Relaxed structures: P-6m2 ZrTe(10-11) on Fm-3m CaO(100)

5 cells of ZrTe(10-11) on 8 of CaO(100), with [01-1-1] along [01-3]; the film is strained by +0.2% and −4.5% in the plane and +1.4% along its normal. The learned potential PET-MAD placed the film on the substrate, for up to three pairs of terminations. DFT then relaxed up to 6 Å on each side of the interface, with the rest of the substrate held and the rest of the film rigid, and the same atoms of each slab alone.

The interface (64 Ca, 64 O, 25 Te and 25 Zr atoms), relaxed in r2SCAN+rVV10:
178
Lattice="3.3892 6.7783 0 -10.1675 6.7783 0 0 0 43.2" pbc="T T F"
Ca -1.694 1.692 6.548
Ca -5.083 5.081 6.548
Ca -1.694 5.081 6.548
Ca 1.696 5.081 6.548
Ca -8.472 8.47 6.548
Ca -5.083 8.47 6.548
Ca -1.694 8.47 6.548
Ca -5.083 11.859 6.548
O -3.39 3.386 6.579
O -0.001 3.386 6.579
O -6.779 6.775 6.579
O -3.39 6.775 6.579
O -0.001 6.775 6.579
O 3.389 6.775 6.579
O -6.779 10.165 6.579
O -3.39 10.165 6.579
Ca 0.001 -0.001 8.914
O -1.695 1.694 8.924
Ca -3.389 3.388 8.914
Ca 0.001 3.388 8.914
O -5.085 5.084 8.924
O -1.695 5.084 8.924
O 1.694 5.084 8.924
Ca -6.778 6.777 8.914
Ca -3.388 6.777 8.914
Ca 0.001 6.777 8.914
O -8.474 8.473 8.924
O -5.085 8.473 8.924
O -1.695 8.473 8.924
Ca -6.778 10.166 8.914
Ca -3.388 10.166 8.914
O -5.085 11.862 8.924
O 0 0 11.306
Ca -1.695 1.695 11.306
O -3.389 3.389 11.306
O 0 3.389 11.306
Ca -5.084 5.084 11.306
Ca -1.695 5.084 11.306
Ca 1.695 5.084 11.306
O -6.778 6.778 11.306
O -3.389 6.778 11.306
O 0 6.778 11.306
Ca -8.473 8.473 11.306
Ca -5.084 8.473 11.306
Ca -1.695 8.473 11.306
O -6.778 10.168 11.306
O -3.389 10.168 11.306
Ca -5.084 11.862 11.306
Ca 0 0 13.702
O -1.695 1.695 13.702
Ca -3.389 3.389 13.702
Ca 0 3.389 13.702
O -5.084 5.084 13.702
O -1.695 5.084 13.702
O 1.695 5.084 13.702
Ca -6.778 6.778 13.702
Ca -3.389 6.778 13.702
Ca 0 6.778 13.702
O -8.473 8.473 13.702
O -5.084 8.473 13.702
O -1.695 8.473 13.702
Ca -6.778 10.168 13.702
Ca -3.389 10.168 13.702
O -5.084 11.862 13.702
O 0 0 16.099
Ca -1.695 1.695 16.099
O -3.389 3.389 16.099
O 0 3.389 16.099
Ca -5.084 5.084 16.099
Ca -1.695 5.084 16.099
Ca 1.695 5.084 16.099
O -6.778 6.778 16.099
O -3.389 6.778 16.099
O 0 6.778 16.099
Ca -8.473 8.473 16.099
Ca -5.084 8.473 16.099
Ca -1.695 8.473 16.099
O -6.778 10.168 16.099
O -3.389 10.168 16.099
Ca -5.084 11.862 16.099
Ca 0 0 18.495
O -1.695 1.695 18.495
Ca -3.389 3.389 18.495
Ca 0 3.389 18.495
O -5.084 5.084 18.495
O -1.695 5.084 18.495
O 1.695 5.084 18.495
Ca -6.778 6.778 18.495
Ca -3.389 6.778 18.495
Ca 0 6.778 18.495
O -8.473 8.473 18.495
O -5.084 8.473 18.495
O -1.695 8.473 18.495
Ca -6.778 10.168 18.495
Ca -3.389 10.168 18.495
O -5.084 11.862 18.495
Ca -5.079 8.477 20.845
O -6.804 10.151 20.846
Ca -1.692 1.685 20.875
O -0.02 3.335 20.93
Ca -5.088 5.081 20.873
Ca -1.71 5.09 20.883
Ca 1.706 5.095 20.85
O -3.42 6.74 20.865
O -6.802 6.776 20.945
O 0.029 6.805 20.852
Ca -8.475 8.48 20.854
Ca -1.687 8.489 20.872
O -3.353 10.213 20.89
Ca -5.061 11.863 20.917
O 0.026 0.059 20.965
O -3.373 3.394 20.955
O 1.685 5.071 23.046
O -5.123 8.464 23.037
O -1.688 8.463 23.102
O -1.738 5.134 23.171
Ca -0.021 6.738 23.239
Ca -3.372 6.846 23.243
Ca -6.727 10.204 23.212
O -5.063 11.82 23.237
Ca -0.009 3.529 23.316
Ca -3.371 3.374 23.43
Ca -6.758 6.845 23.394
Ca -3.399 10.064 23.364
Ca -6.769 13.411 23.439
O -1.688 1.566 23.773
O -5.066 5.127 23.756
O -8.475 8.673 23.814
Zr -5.086 5.148 25.905
Zr 1.577 7.929 25.928
Zr -8.337 9.15 25.907
Zr -1.623 6.479 26.222
Te -4.15 7.916 26.213
Zr -5.131 10.595 26.214
Te -0.713 3.802 26.326
Te 2.56 5.244 26.254
Te -7.531 6.5 26.41
Te -0.847 9.274 26.355
Zr -2.737 3.845 28.485
Zr 0.655 5.21 28.509
Zr -9.546 6.55 28.494
Zr -6.088 7.921 28.504
Zr -2.768 9.251 28.514
Te -5.202 5.213 28.927
Te 1.563 7.942 28.918
Te -8.58 9.279 28.911
Te -1.822 6.577 28.995
Te -5.222 10.654 28.991
Zr -0.379 2.52 31.06
Zr -7.157 5.231 31.06
Zr -3.768 6.587 31.06
Zr -0.379 7.942 31.06
Zr -7.157 10.654 31.06
Te -2.827 3.897 31.464
Te 0.562 5.252 31.464
Te -9.606 6.608 31.464
Te -6.216 7.964 31.464
Te -2.827 9.319 31.464
Zr -4.76 3.877 33.669
Zr -1.371 5.233 33.669
Zr 2.018 6.589 33.669
Zr -8.149 7.944 33.669
Zr -4.76 9.3 33.669
Te -0.447 2.545 33.962
Te -7.225 5.257 33.962
Te -3.836 6.612 33.962
Te -0.447 7.968 33.962
Te -7.225 10.679 33.962
Zr -2.466 2.747 35.939
Zr 0.923 4.103 35.939
Zr -5.855 6.814 35.939
Zr -2.466 8.17 35.939
Zr -5.855 12.237 35.939
Te -4.911 4.023 36.684
Te -1.522 5.379 36.684
Te 1.868 6.734 36.684
Te -8.3 8.09 36.684
Te -4.911 9.446 36.684

The strained slab of P-6m2 ZrTe(10-11) alone (25 Te and 25 Zr atoms), relaxed in r2SCAN+rVV10:
50
Lattice="3.3892 6.7783 0 -10.1675 6.7783 0 0 0 24" pbc="T T F"
Te -0.694 3.615 6.653
Te -7.472 6.326 6.653
Te -4.083 7.682 6.653
Te -0.694 9.038 6.653
Te -7.472 11.749 6.653
Zr -4.976 4.94 6.924
Zr -1.587 6.296 6.924
Zr 1.802 7.651 6.925
Zr -8.366 9.007 6.925
Zr -4.976 10.363 6.924
Zr -2.707 3.867 8.973
Zr 0.682 5.223 8.973
Zr -9.485 6.579 8.973
Zr -6.096 7.934 8.973
Zr -2.707 9.29 8.973
Te -5.195 5.257 9.642
Te -1.806 6.613 9.642
Te 1.584 7.968 9.642
Te -8.584 9.324 9.642
Te -5.195 10.68 9.642
Zr -0.374 2.569 11.7
Zr -7.152 5.281 11.7
Zr -3.763 6.636 11.7
Zr -0.374 7.992 11.7
Zr -7.152 10.703 11.7
Te -2.822 3.946 12.103
Te 0.567 5.302 12.103
Te -9.6 6.658 12.103
Te -6.211 8.013 12.103
Te -2.822 9.369 12.103
Zr -4.755 3.927 14.308
Zr -1.365 5.283 14.308
Zr 2.024 6.638 14.308
Zr -8.144 7.994 14.308
Zr -4.755 9.35 14.308
Te -0.442 2.595 14.602
Te -7.22 5.306 14.602
Te -3.831 6.662 14.602
Te -0.442 8.018 14.602
Te -7.22 10.729 14.602
Zr -2.461 2.797 16.578
Zr 0.928 4.152 16.578
Zr -5.85 6.864 16.578
Zr -2.461 8.219 16.578
Zr -5.85 12.287 16.578
Te -4.905 4.073 17.323
Te -1.516 5.428 17.323
Te 1.873 6.784 17.323
Te -8.295 8.14 17.323
Te -4.905 9.495 17.323
